Relaxed structures from a DFT study of the intrinsic stacking fault on (111) in a random diamond-cubic Si0.917Sn0.083 alloy

They can include metastable forms and reference structures, such as a clean host or a free molecule. Learned potentials proposed many of the starting structures, and made any amorphous part.

The alloy (Si132Sn12), relaxed in r2SCAN:
144
Lattice="11.7385 -6.7772 0 0 13.5544 0 -1.9564 1.1295 19.2098" pbc="T T T"
Si 5.906 -1.092 0.263
Si -0.03 9.11 0.336
Si 1.954 -1.126 0.4
Si 9.754 -0.959 0.407
Si 3.951 2.234 0.402
Si 7.828 2.278 0.397
Si 1.954 5.575 0.414
Si 5.888 5.578 0.432
Si 9.775 5.649 0.437
Si 0.158 2.167 0.451
Sn 3.881 9.043 0.454
Si 7.712 8.969 0.457
Si 9.674 -1.184 2.741
Si 0.022 9.23 2.709
Sn 5.856 -1.14 2.838
Si 0.015 2.24 2.836
Si 3.893 2.26 2.802
Si 7.861 2.295 2.807
Si 2.104 5.543 2.775
Si 5.899 5.639 2.815
Si 9.774 5.672 2.835
Si 7.791 8.976 2.837
Si 1.917 12.437 2.796
Si 3.892 8.997 3.016
Si 5.856 3.386 3.546
Sn 0.029 6.805 3.491
Si 9.749 -3.418 3.563
Si 3.754 0.061 3.641
Si 1.966 3.358 3.635
Si 9.802 3.437 3.592
Si 7.831 6.762 3.619
Si 1.965 10.217 3.646
Si -0.017 13.544 3.629
Si 7.945 0.081 3.666
Si 3.95 6.722 3.658
Si 5.876 10.016 3.743
Si 5.846 3.532 5.877
Si 9.772 -3.437 5.952
Si 3.762 -0.07 5.986
Si 7.943 -0.056 6.009
Si 1.987 3.344 6.019
Si 9.785 3.416 5.972
Si 3.946 6.779 6.037
Si 7.832 6.823 5.988
Si 1.955 10.2 6.011
Si -0.012 13.539 6.013
Si 5.882 10.152 6.085
Sn 0.019 6.776 6.203
Si 7.818 4.563 6.595
Si 9.789 -5.652 6.75
Si 7.863 -2.29 6.815
Si 1.921 1.105 6.82
Sn 5.845 1.154 6.805
Si 3.912 4.536 6.807
Si 5.885 7.895 6.836
Si 0.009 11.287 6.807
Si 3.904 11.281 6.82
Si 9.668 1.243 6.92
Si -0.01 4.316 6.853
Si 2.115 8.016 6.865
Si 9.823 -5.469 9.107
Sn 7.691 4.433 9.131
Si 3.93 -2.262 9.217
Si 7.821 -2.238 9.199
Si 1.966 1.12 9.192
Si -0.01 4.481 9.2
Si 3.876 4.502 9.185
Si 1.991 7.928 9.201
Si 5.844 7.926 9.209
Si 0.163 11.217 9.167
Si 9.762 1.136 9.264
Si 5.828 1.099 9.362
Si 1.93 5.651 9.822
Si 7.828 -4.508 9.931
Si 2.012 -1.124 9.993
Si 5.86 -1.145 10.006
Si 9.785 -1.133 9.954
Si 0.055 2.273 10.001
Si 3.881 2.269 10.046
Si 0.019 9.007 10.019
Si 3.898 9.046 10.011
Si 7.798 2.102 10.141
Si 5.705 5.723 10.05
Sn 9.9 5.724 10.063
Si 9.72 -1.113 12.321
Si 7.968 8.938 12.279
Si 1.956 -1.122 12.376
Si 5.864 -0.985 12.362
Si 0.034 2.191 12.365
Si 3.901 2.258 12.422
Sn 1.935 5.632 12.394
Si 5.908 5.662 12.402
Si 3.808 8.995 12.365
Si -0.048 9.065 12.414
Si 7.818 2.288 12.472
Si 9.815 5.634 12.606
Si 9.842 -3.398 12.985
Sn 5.909 -3.391 13.175
Si 0.023 -0.009 13.248
Si 3.896 0.02 13.186
Si 7.814 0.042 13.193
Si 5.85 3.408 13.201
Si -0.176 6.834 13.213
Si 4.045 6.815 13.238
Si 7.862 6.765 13.227
Si 1.917 10.187 13.171
Si 1.945 3.238 13.265
Si 9.766 3.382 13.251
Sn 9.767 -3.431 15.533
Si 1.952 10.33 15.534
Si 0.027 0.012 15.61
Si 3.917 0.04 15.574
Si 7.773 0.045 15.567
Si 1.993 3.378 15.624
Si 5.878 3.392 15.575
Si 9.773 3.369 15.618
Si -0.159 6.732 15.564
Si 4.08 6.712 15.579
Si 7.823 6.753 15.615
Si 5.812 10.14 15.709
Si 7.69 -2.178 16.304
Si 5.854 1.171 16.349
Sn 1.964 7.912 16.345
Si -0.021 11.33 16.348
Si 3.906 -2.201 16.366
Si 1.959 1.135 16.417
Si 9.72 1.121 16.443
Si 0.096 4.548 16.433
Si 3.96 4.49 16.399
Si 7.809 4.506 16.383
Si 9.784 7.748 16.459
Si 5.919 7.892 16.476
Si 3.988 -2.193 18.735
Si 5.869 1.207 18.74
Si -0.118 11.383 18.72
Sn 7.858 -2.254 18.839
Si 1.953 1.122 18.797
Si 9.802 1.172 18.845
Si 0.062 4.479 18.815
Si 3.931 4.49 18.813
Si 7.786 4.543 18.786
Si 9.789 7.865 18.842
Si 1.964 7.74 18.894
Si 5.846 7.87 18.856

The alloy (Si132Sn12), relaxed in r2SCAN:
144
Lattice="11.7385 -6.7772 0 0 13.5544 0 0 -2.2591 19.2083" pbc="T T T"
Si 7.692 8.988 0.307
Si 1.983 -1.161 0.423
Si 5.872 -1.148 0.412
Si 0.138 2.155 0.367
Si 3.977 2.188 0.363
Si 7.838 2.258 0.379
Si 11.736 2.3 0.404
Sn 5.857 5.606 0.449
Si 9.825 5.646 0.422
Si 1.891 5.686 0.399
Si 3.841 9.091 0.438
Si 9.777 -0.948 0.493
Si 11.667 -4.622 2.714
Si 4.09 2.165 2.739
Si 1.957 -1.135 2.824
Si 5.846 -1.122 2.809
Si 7.849 2.275 2.78
Si 11.731 2.298 2.815
Si 9.786 5.598 2.817
Si 1.958 5.83 2.755
Si 3.856 9.074 2.823
Sn 7.773 -4.541 2.867
Si 9.812 -1.058 2.865
Si 5.859 5.591 3.012
Sn 2.001 3.393 3.487
Si 11.718 -6.813 3.603
Si 9.91 -3.325 3.607
Si 3.918 -0.017 3.616
Si 7.797 0.027 3.552
Si 9.788 3.383 3.597
Si 0.019 6.85 3.622
Si 3.926 6.83 3.635
Si 1.925 10.176 3.636
Si 5.697 -3.312 3.67
Si 5.913 3.332 3.669
Si 7.847 6.609 3.734
Si 7.791 0.162 5.881
Si 11.729 -6.827 5.979
Si 9.908 -3.453 5.966
Si 5.714 -3.45 6.005
Si 3.937 -0.037 6.01
Si 5.904 3.388 6.047
Si 9.785 3.44 5.976
Si 0.004 6.821 5.991
Si 3.917 6.814 6.001
Si 1.937 10.162 6.02
Si 7.845 6.755 6.079
Sn 1.983 3.378 6.2
Si 9.768 1.187 6.599
Si 9.818 -5.675 6.814
Si 3.872 -2.271 6.824
Sn 7.814 -2.229 6.783
Si 5.859 1.15 6.818
Si 7.843 4.505 6.842
Si 11.737 4.514 6.763
Si 1.974 7.907 6.806
Si 5.865 7.892 6.814
Si 11.626 -2.149 6.897
Si 1.947 0.926 6.87
Si 4.071 4.631 6.862
Sn 9.643 1.054 9.134
Si 0.033 11.473 9.118
Si 9.777 -5.624 9.199
Si 3.919 -2.261 9.194
Si 11.719 -2.256 9.245
Si 1.946 1.09 9.215
Si 5.827 1.113 9.194
Si 3.948 4.54 9.199
Si 7.801 4.535 9.217
Si 2.129 7.83 9.163
Si 5.89 7.903 9.21
Si 7.791 -2.286 9.346
Si 3.884 2.263 9.832
Si 9.78 5.661 9.943
Si 7.817 -4.53 9.997
Si 2.007 -1.122 10.01
Si 5.842 -1.124 10.047
Si 0.002 2.256 9.956
Si 1.974 5.617 10.007
Si 5.855 5.657 10.01
Si 3.975 9.046 9.985
Si 9.762 -1.284 10.125
Si 7.655 2.331 10.062
Sn 0.125 9.108 10.057
Si 11.676 -4.502 12.325
Si 9.919 5.554 12.294
Si 7.819 -4.37 12.351
Si 1.985 -1.21 12.372
Si 5.86 -1.138 12.426
Sn 3.89 2.238 12.403
Si 7.86 2.265 12.415
Si 5.764 5.606 12.364
Si 1.908 5.673 12.404
Si 3.92 9.045 12.366
Si 9.786 -1.1 12.456
Si 0.044 9.016 12.596
Si 0.062 -0.01 12.997
Si 3.87 6.803 13.149
Si 5.858 -3.373 13.194
Si 9.764 -3.34 13.181
Si 7.818 0.003 13.203
Si 1.78 3.445 13.216
Si 5.994 3.429 13.248
Si 9.827 3.365 13.209
Sn 7.854 6.787 13.185
Si 3.896 -0.162 13.262
Si 11.73 -0.006 13.25
Si 1.988 10.142 13.256
Sn 11.734 -6.82 15.549
Si 3.897 6.95 15.505
Si 5.875 -3.36 15.588
Si 9.718 -3.336 15.551
Si 3.941 -0.028 15.62
Si 7.853 -0.029 15.578
Si 1.796 3.348 15.568
Si 6.03 3.327 15.59
Si 9.797 3.345 15.586
Si 0.001 6.756 15.621
Si 1.997 10.149 15.624
Si 7.753 6.77 15.722
Si 9.649 -5.55 16.281
Si 5.924 1.076 16.335
Sn 3.91 4.553 16.345
Si 3.924 -2.273 16.433
Si 11.66 -2.267 16.425
Si 7.805 -2.244 16.399
Si 9.777 1.105 16.386
Si 7.905 4.501 16.419
Si 1.944 7.918 16.399
Si 5.821 7.964 16.399
Si 0.015 11.117 16.439
Si 2.064 1.171 16.453
Si 5.89 0.974 18.708
Sn 9.804 -5.589 18.811
Si 3.918 -2.313 18.816
Si 7.813 -2.242 18.817
Si 11.706 -2.2 18.817
Si 2.038 1.137 18.847
Si 9.779 1.141 18.794
Si 7.943 4.53 18.77
Si 1.933 7.925 18.805
Si 5.781 7.908 18.788
Si 0.055 11.219 18.815
Si 3.772 4.616 18.896

The alloy (Si132Sn12), relaxed in r2SCAN:
144
Lattice="11.7385 -6.7772 0 0 13.5544 0 1.9564 1.1295 19.2091" pbc="T T T"
Si 9.787 -0.895 0.329
Si 5.842 -1.086 0.402
Si 0.193 2.171 0.437
Si 3.955 2.257 0.416
Si 7.81 2.273 0.386
Si 11.756 2.285 0.397
Si 1.918 5.633 0.381
Si 5.883 5.557 0.401
Si 9.811 5.606 0.416
Si 3.847 9.088 0.391
Si 1.979 12.403 0.425
Sn 7.681 8.963 0.471
Si 1.842 5.553 2.734
Si 3.928 9.232 2.75
Si 11.77 -4.587 2.82
Si 5.827 -1.108 2.798
Si 3.918 2.258 2.819
Si 7.798 2.265 2.791
Si 11.778 2.296 2.807
Si 6.04 5.537 2.767
Si 9.812 5.649 2.804
Si 1.956 12.445 2.827
Sn 9.754 -1.108 2.878
Si 7.792 8.977 3.022
Si 9.767 3.391 3.532
Sn 3.942 6.785 3.47
Si 3.893 0.003 3.619
Si 1.94 3.354 3.609
Si 5.876 3.359 3.631
Si 11.753 6.759 3.61
Si 1.971 10.218 3.609
Si 9.807 -3.549 3.682
Si 7.65 0.078 3.66
Si 11.871 0.078 3.666
Si 7.868 6.715 3.675
Si 5.881 10.223 3.655
Si 9.756 3.533 5.867
Si 9.803 -3.407 6.044
Si 7.668 -0.062 5.998
Si 11.866 -0.056 6.009
Si 3.898 -0.007 6.009
Si 1.951 3.339 5.982
Si 5.896 3.343 6.018
Si 7.862 6.774 6.048
Si 11.745 6.822 5.982
Si 1.955 10.198 5.983
Si 5.87 10.205 6.014
Sn 3.933 6.768 6.187
Si 11.723 4.566 6.597
Si 7.825 -2.275 6.807
Si 11.772 -2.291 6.814
Si 1.96 1.122 6.76
Si 5.827 1.109 6.829
Sn 9.761 1.155 6.799
Si 7.824 4.531 6.807
Si 9.8 7.898 6.829
Si 3.921 11.293 6.803
Si 3.905 4.316 6.868
Si 1.849 8.019 6.92
Si 6.024 8.015 6.859
Si 1.992 1.307 9.116
Sn 11.599 4.438 9.133
Si 7.848 -2.264 9.207
Si 11.731 -2.239 9.202
Si 5.877 1.122 9.197
Si 3.903 4.48 9.211
Si 7.789 4.499 9.184
Si 5.902 7.927 9.196
Si 9.756 7.928 9.207
Si 4.078 11.218 9.161
Si 1.939 7.912 9.262
Si 9.743 1.099 9.359
Si 5.845 5.649 9.819
Si 11.736 -4.507 9.942
Si 5.928 -1.126 9.986
Si 9.772 -1.146 10.006
Si 3.967 2.268 10.007
Si 7.797 2.268 10.047
Si 1.959 5.645 9.96
Si 3.933 9.008 10.012
Si 7.811 9.047 10.006
Si 11.714 2.105 10.135
Si 9.615 5.725 10.054
Sn 2.079 12.5 10.059
Si 11.873 -4.613 12.294
Si 1.897 5.667 12.329
Si 5.87 -1.126 12.37
Si 9.774 -0.985 12.362
Si 3.948 2.182 12.369
Si 7.816 2.257 12.422
Sn 5.848 5.625 12.387
Si 9.816 5.662 12.409
Si 7.719 8.996 12.362
Si 3.865 9.064 12.406
Si 11.735 2.293 12.466
Si 1.999 12.413 12.599
Si 2.02 3.376 12.981
Sn 9.808 -3.386 13.2
Si 7.805 0.02 13.182
Si 11.72 0.05 13.185
Si 9.766 3.406 13.206
Si 3.748 6.836 13.213
Si 7.944 6.816 13.236
Si 11.781 6.756 13.221
Si 1.946 10.167 13.244
Si 5.824 10.184 13.162
Si 3.943 -0.018 13.262
Si 5.857 3.231 13.262
Sn 1.95 3.339 15.524
Si 5.85 10.327 15.523
Si 3.948 -0.004 15.633
Si 7.815 0.041 15.568
Si 11.673 0.05 15.553
Si 5.901 3.369 15.62
Si 9.794 3.381 15.583
Si 3.771 6.74 15.567
Si 7.972 6.711 15.576
Si 11.747 6.734 15.605
Si 1.954 10.153 15.608
Si 9.703 -3.408 15.744
Si 11.611 -2.178 16.268
Si 7.776 -2.185 16.377
Si 5.874 1.134 16.444
Si 9.744 1.158 16.36
Si 7.866 4.482 16.377
Si 11.731 4.489 16.4
Si 4.013 4.551 16.429
Si 1.894 7.907 16.395
Sn 5.879 7.933 16.405
Si 9.837 7.868 16.432
Si 3.894 11.314 16.391
Si 1.964 0.964 16.453
Si 7.64 -2.155 18.746
Sn 11.874 -2.175 18.783
Si 1.989 1.07 18.833
Si 5.855 1.15 18.836
Si 9.735 1.181 18.757
Si 4.003 4.516 18.813
Si 7.825 4.482 18.778
Si 11.747 4.493 18.814
Si 9.785 7.706 18.781
Si 1.988 7.98 18.771
Si 3.884 11.311 18.79
Si 5.875 7.91 18.984

The alloy (Si132Sn12), relaxed in r2SCAN:
144
Lattice="11.7385 -6.7772 0 0 13.5544 0 0 -2.2591 19.2098" pbc="T T T"
Si 7.669 -2.12 0.274
Si 1.958 1.093 0.33
Si 3.849 -2.218 0.404
Si 9.772 1.135 0.379
Si 5.84 1.178 0.365
Si 7.854 4.44 0.4
Si 3.961 4.496 0.381
Si 0.118 4.615 0.397
Si 9.842 7.727 0.441
Si 1.908 7.927 0.419
Sn 5.898 7.931 0.408
Si 0.017 11.235 0.393
Si 11.67 -2.162 2.738
Si 1.967 0.937 2.705
Si 4.094 4.601 2.738
Si 9.828 -5.722 2.819
Si 3.862 -2.297 2.803
Sn 7.764 -2.249 2.829
Si 5.827 1.192 2.762
Si 9.787 1.203 2.781
Si 7.856 4.525 2.802
Si 1.95 7.906 2.813
Si 0.001 11.253 2.789
Si 5.882 7.89 2.969
Sn 2.009 3.364 3.483
Si 9.904 -3.472 3.587
Si 0.021 -0.078 3.59
Si 3.935 -0.048 3.59
Si 11.714 0.037 3.596
Si 7.8 0.198 3.57
Si 5.919 3.418 3.612
Si 9.795 3.43 3.591
Si 3.919 6.779 3.613
Si 1.926 10.149 3.618
Si 5.697 -3.465 3.699
Si 7.855 6.764 3.657
Si 7.798 0.193 5.909
Si 5.716 -3.469 6.045
Si 9.892 -3.475 5.968
Si 0.007 -0.065 5.984
Si 3.939 -0.041 6.004
Si 11.722 0.03 5.985
Si 5.903 3.427 6.017
Si 9.794 3.448 5.986
Si 3.925 6.788 6.001
Si 7.843 6.774 6.046
Si 1.941 10.151 6.02
Sn 1.98 3.37 6.206
Si 9.775 1.199 6.634
Si 9.821 -5.69 6.818
Si 3.87 -2.276 6.831
Sn 7.813 -2.22 6.797
Si 5.852 1.18 6.803
Si 7.846 4.523 6.823
Si 1.972 7.889 6.791
Si 5.864 7.876 6.842
Si 0.009 11.283 6.783
Si 11.612 -2.163 6.891
Si 1.953 0.918 6.88
Si 4.067 4.622 6.88
Si 0.039 11.471 9.136
Si 9.776 -5.633 9.202
Si 3.92 -2.262 9.199
Si 11.711 -2.263 9.242
Si 1.949 1.088 9.225
Si 5.822 1.129 9.182
Sn 9.65 1.058 9.163
Si 3.945 4.534 9.214
Si 7.8 4.548 9.204
Si 2.127 7.823 9.152
Si 5.889 7.894 9.23
Si 7.791 -2.285 9.36
Si 3.883 2.263 9.847
Si 7.819 -4.534 10.006
Si 11.736 -4.525 9.957
Si 2.013 -1.121 10.025
Si 5.84 -1.11 10.038
Si 1.967 5.615 10.005
Si 5.854 5.654 10.022
Si 9.78 5.659 9.951
Si 3.97 9.042 9.987
Si 9.762 -1.286 10.14
Si 7.652 2.345 10.051
Sn 0.138 9.108 10.072
Si 11.67 -4.505 12.324
Si 9.917 5.555 12.302
Si 7.821 -4.374 12.363
Si 1.992 -1.206 12.387
Si 5.858 -1.121 12.417
Sn 3.892 2.241 12.415
Si 7.857 2.279 12.405
Si 5.762 5.605 12.372
Si 1.902 5.673 12.402
Si 3.913 9.046 12.37
Si 9.782 -1.1 12.473
Si 0.049 9.019 12.61
Si 0.063 -0.011 12.998
Si 5.855 -3.361 13.171
Si 9.765 -3.344 13.2
Si 7.812 0.021 13.198
Si 1.774 3.442 13.207
Si 9.826 3.364 13.21
Si 3.865 6.798 13.153
Sn 7.85 6.778 13.206
Si 3.901 -0.154 13.283
Si 11.73 -0.006 13.257
Si 5.997 3.433 13.258
Si 1.99 10.145 13.277
Sn 0.001 -0.046 15.548
Si 3.893 6.944 15.511
Si 5.872 -3.338 15.556
Si 9.718 -3.34 15.576
Si 3.948 -0.013 15.646
Si 7.843 0.001 15.574
Si 1.791 3.343 15.555
Si 6.029 3.336 15.601
Si 9.793 3.342 15.588
Si 0.002 6.756 15.626
Si 1.997 10.153 15.647
Si 7.75 6.759 15.749
Si 9.654 -5.571 16.287
Sn 3.898 4.541 16.342
Si 3.931 -2.262 16.433
Si 11.673 -2.265 16.423
Si 7.797 -2.212 16.366
Si 5.925 1.106 16.379
Si 9.778 1.104 16.39
Si 7.909 4.488 16.449
Si 1.945 7.915 16.404
Si 5.818 7.991 16.36
Si 0.002 11.121 16.441
Si 2.056 1.175 16.458
Si 5.769 -5.48 18.709
Sn 9.773 -5.655 18.8
Si 3.918 -2.249 18.795
Si 7.794 -2.16 18.752
Si 11.723 -2.218 18.795
Si 2.006 1.129 18.837
Si 5.891 1.143 18.758
Si 9.801 1.102 18.782
Si 7.957 4.375 18.792
Si 1.964 7.892 18.791
Si 0.042 11.201 18.8
Si 3.774 4.459 18.879

The alloy (Si132Sn12), relaxed in r2SCAN:
144
Lattice="11.7385 -6.7772 0 0 13.5544 0 1.9564 1.1295 19.2091" pbc="T T T"
Si 7.678 -2.121 0.252
Si 1.957 1.125 0.378
Si 9.761 1.118 0.394
Si 5.851 1.161 0.382
Si 3.924 4.434 0.38
Si 7.832 4.443 0.385
Si 11.753 4.473 0.389
Si 1.873 7.943 0.357
Sn 5.916 7.947 0.367
Si 3.851 11.34 0.402
Si 0.147 4.594 0.451
Si 9.841 7.731 0.45
Si 3.933 4.318 2.74
Si 1.788 8 2.717
Si 11.823 -2.254 2.824
Sn 7.825 -2.23 2.798
Si 1.961 1.102 2.783
Si 5.856 1.145 2.788
Si 9.764 1.163 2.804
Si 7.806 4.528 2.777
Si 11.731 4.535 2.784
Si 9.847 7.851 2.831
Si 3.869 11.283 2.803
Si 6.022 7.972 2.914
Si 9.77 3.428 3.518
Sn 3.875 6.745 3.483
Si 9.935 -3.464 3.621
Si 3.917 -0.011 3.598
Si 11.707 0.006 3.596
Si 7.805 0.162 3.649
Si 1.984 3.333 3.604
Si 5.89 3.361 3.612
Si 11.779 6.761 3.596
Si 1.91 10.189 3.587
Si 7.898 6.768 3.657
Si 5.756 10.145 3.701
Si 9.761 3.547 5.873
Si 9.811 -3.395 6.015
Si 11.825 -0.069 5.975
Si 3.908 -0.011 6.008
Si 7.705 -0.047 5.998
Si 1.962 3.328 5.992
Si 5.898 3.35 6.016
Si 7.874 6.799 6.047
Si 11.763 6.824 5.987
Si 1.944 10.192 5.98
Si 5.873 10.194 6.053
Sn 3.918 6.761 6.208
Si 11.727 4.572 6.619
Si 7.837 -2.267 6.804
Si 11.774 -2.293 6.811
Si 1.973 1.116 6.779
Si 5.843 1.11 6.815
Sn 9.771 1.175 6.84
Si 7.826 4.548 6.803
Si 9.815 7.913 6.82
Si 3.917 11.289 6.809
Si 3.911 4.311 6.886
Si 1.819 8.007 6.897
Si 6.02 8.005 6.88
Si 1.998 1.302 9.133
Si 7.853 -2.262 9.205
Si 11.731 -2.24 9.198
Si 5.883 1.121 9.189
Sn 11.601 4.441 9.152
Si 3.908 4.477 9.227
Si 7.788 4.509 9.182
Si 1.924 7.906 9.247
Si 5.899 7.919 9.213
Si 9.761 7.94 9.2
Si 4.073 11.218 9.165
Si 9.747 1.107 9.391
Si 5.846 5.646 9.845
Si 11.739 -4.505 9.945
Si 5.929 -1.127 9.983
Si 9.774 -1.147 10.011
Si 3.974 2.264 10.014
Si 7.793 2.277 10.048
Si 1.954 5.642 9.955
Si 3.921 9.003 10.006
Si 7.812 9.048 10.007
Si 9.611 5.735 10.051
Sn 2.082 12.495 10.079
Si 11.72 2.106 10.154
Si 11.873 -4.614 12.296
Si 1.888 5.662 12.322
Si 5.872 -1.124 12.37
Si 9.774 -0.987 12.366
Si 3.95 2.181 12.376
Si 7.812 2.268 12.422
Sn 5.851 5.628 12.414
Si 9.816 5.67 12.407
Si 7.722 8.997 12.365
Si 3.857 9.061 12.403
Si 11.739 2.29 12.484
Si 2.004 12.404 12.616
Si 2.019 3.376 12.983
Sn 9.811 -3.386 13.208
Si 7.808 0.031 13.174
Si 11.719 0.043 13.196
Si 9.768 3.413 13.201
Si 3.734 6.833 13.205
Si 11.787 6.754 13.217
Si 5.823 10.182 13.156
Si 3.948 -0.017 13.27
Si 5.856 3.234 13.282
Si 7.953 6.825 13.257
Si 1.949 10.158 13.27
Sn 1.95 3.338 15.527
Si 5.85 10.323 15.518
Si 3.955 -0.002 15.64
Si 11.67 0.044 15.567
Si 7.821 0.059 15.557
Si 5.901 3.376 15.643
Si 9.799 3.393 15.575
Si 3.749 6.736 15.554
Si 7.986 6.726 15.604
Si 11.759 6.731 15.596
Si 1.957 10.139 15.64
Si 9.712 -3.401 15.753
Si 7.774 -2.168 16.347
Si 11.619 -2.182 16.294
Si 5.88 1.135 16.448
Si 9.751 1.178 16.357
Si 7.876 4.492 16.379
Si 11.734 4.49 16.402
Si 3.999 4.559 16.429
Si 1.88 7.884 16.425
Sn 5.855 7.919 16.377
Si 9.873 7.877 16.439
Si 3.903 11.314 16.391
Si 1.967 0.964 16.452
Si 7.724 -2.078 18.689
Si 9.751 1.225 18.739
Sn 11.75 -2.264 18.814
Si 2.006 1.054 18.817
Si 5.865 1.151 18.82
Si 3.941 4.504 18.795
Si 7.835 4.514 18.758
Si 11.75 4.485 18.798
Si 9.922 7.763 18.774
Si 1.922 7.92 18.797
Si 3.916 11.301 18.768
Si 5.726 7.826 18.928

The alloy (Si132Sn12), relaxed in r2SCAN:
144
Lattice="11.7385 -6.7772 0 0 13.5544 0 -1.9564 1.1295 19.2084" pbc="T T T"
Si 7.677 -2.119 0.256
Si 9.742 1.143 0.32
Si 3.858 -2.212 0.398
Si 1.955 1.127 0.378
Si 5.848 1.164 0.393
Si 7.85 4.448 0.396
Si 3.911 4.481 0.414
Si 0.148 4.559 0.413
Si 1.941 7.947 0.378
Sn 5.892 7.934 0.418
Si 0.019 11.239 0.39
Si 9.842 7.724 0.451
Si 9.642 1.26 2.687
Si 2.101 7.997 2.743
Sn 7.799 -2.244 2.806
Si 1.963 1.095 2.784
Si 5.821 1.172 2.803
Si 0.086 4.337 2.758
Si 3.9 4.524 2.794
Si 7.817 4.547 2.794
Si 9.816 7.808 2.83
Si 0.011 11.271 2.788
Si 3.884 11.299 2.794
Si 5.877 7.894 2.983
Si 5.846 3.429 3.53
Sn -0.019 6.781 3.484
Si 9.906 -3.515 3.599
Si 3.899 -0.02 3.575
Si 7.796 0.178 3.638
Si 2.02 3.323 3.62
Si 9.774 3.437 3.572
Si 3.922 6.76 3.633
Si 7.844 6.779 3.646
Si 1.965 10.191 3.598
Si 0.034 13.504 3.611
Si 5.721 10.115 3.719
Si 5.846 3.548 5.882
Si 9.797 -3.46 5.985
Si 3.793 -0.084 5.957
Si 7.916 -0.036 5.994
Si 1.992 3.336 6.02
Si 9.778 3.416 5.97
Si 3.928 6.8 6.032
Si 7.846 6.82 6.025
Si 1.984 10.187 5.99
Si 0.004 13.529 6.013
Si 5.847 10.177 6.081
Sn 0.009 6.767 6.209
Si 7.818 4.563 6.628
Si 7.859 -2.286 6.787
Si 1.945 1.092 6.802
Sn 5.835 1.17 6.834
Si 3.909 4.551 6.802
Si 5.88 7.908 6.825
Si 9.807 7.887 6.788
Si 0.024 11.272 6.785
Si 9.654 1.242 6.91
Si 0.002 4.309 6.879
Si 2.102 8.017 6.876
Si 3.896 11.291 6.853
Si 9.831 -5.477 9.136
Si 0.172 11.208 9.149
Si 3.925 -2.258 9.239
Si 7.82 -2.239 9.18
Si 1.979 1.115 9.181
Sn 7.692 4.433 9.159
Si -0.003 4.479 9.221
Si 3.875 4.511 9.182
Si 1.986 7.928 9.211
Si 5.842 7.934 9.203
Si 9.756 1.132 9.257
Si 5.826 1.103 9.387
Si 1.934 5.652 9.839
Si 7.827 -4.504 9.933
Si 2.007 -1.123 9.996
Si 5.864 -1.148 10.012
Si 9.781 -1.137 9.951
Si 0.071 2.264 10.009
Si 3.881 2.278 10.048
Si 0.012 9.006 10.013
Si 3.897 9.046 10.017
Si 5.702 5.731 10.051
Sn 9.918 5.711 10.07
Si 7.803 2.099 10.157
Si 9.713 -1.117 12.319
Si 7.962 8.946 12.285
Si 1.952 -1.121 12.375
Si 5.866 -0.986 12.37
Si 0.044 2.182 12.374
Si 3.9 2.267 12.422
Sn 1.938 5.631 12.411
Si 5.906 5.667 12.404
Si 3.807 8.993 12.37
Si -0.053 9.063 12.406
Si 7.824 2.288 12.488
Si 9.833 5.626 12.612
Si 9.847 -3.402 12.982
Sn 5.897 -3.389 13.202
Si 3.892 0.028 13.172
Si 7.811 0.043 13.206
Si 5.851 3.414 13.206
Si -0.183 6.833 13.202
Si 7.874 6.761 13.206
Si 1.91 10.186 13.157
Si 0.031 -0.014 13.275
Si 1.947 3.236 13.281
Si 9.774 3.38 13.27
Si 4.044 6.82 13.255
Sn 9.781 -3.437 15.531
Si -0.166 6.735 15.549
Si 1.937 10.329 15.515
Si 0.039 -0.001 15.645
Si 7.764 0.048 15.582
Si 3.902 0.051 15.555
Si 1.996 3.376 15.64
Si 5.879 3.397 15.582
Si 9.784 3.363 15.64
Si 4.079 6.72 15.599
Si 7.842 6.744 15.587
Si 5.795 10.15 15.745
Si 7.701 -2.185 16.286
Si 5.83 1.174 16.346
Sn 1.95 7.918 16.336
Si 3.863 -2.176 16.356
Si 1.968 1.137 16.448
Si 3.96 4.496 16.405
Si 7.822 4.504 16.379
Si 0.102 4.56 16.425
Si 5.953 7.881 16.449
Si -0.01 11.314 16.392
Si 9.719 1.113 16.451
Si 9.791 7.742 16.454
Si 3.816 -2.092 18.704
Si 5.822 1.223 18.718
Sn 7.825 -2.274 18.801
Si 1.953 1.155 18.821
Si 9.775 1.151 18.838
Si 0.048 4.504 18.789
Si 3.915 4.53 18.797
Si 7.841 4.506 18.761
Si 5.997 7.771 18.792
Si 0.014 11.298 18.77
Si -1.905 14.602 18.821
Si 1.829 7.829 18.872
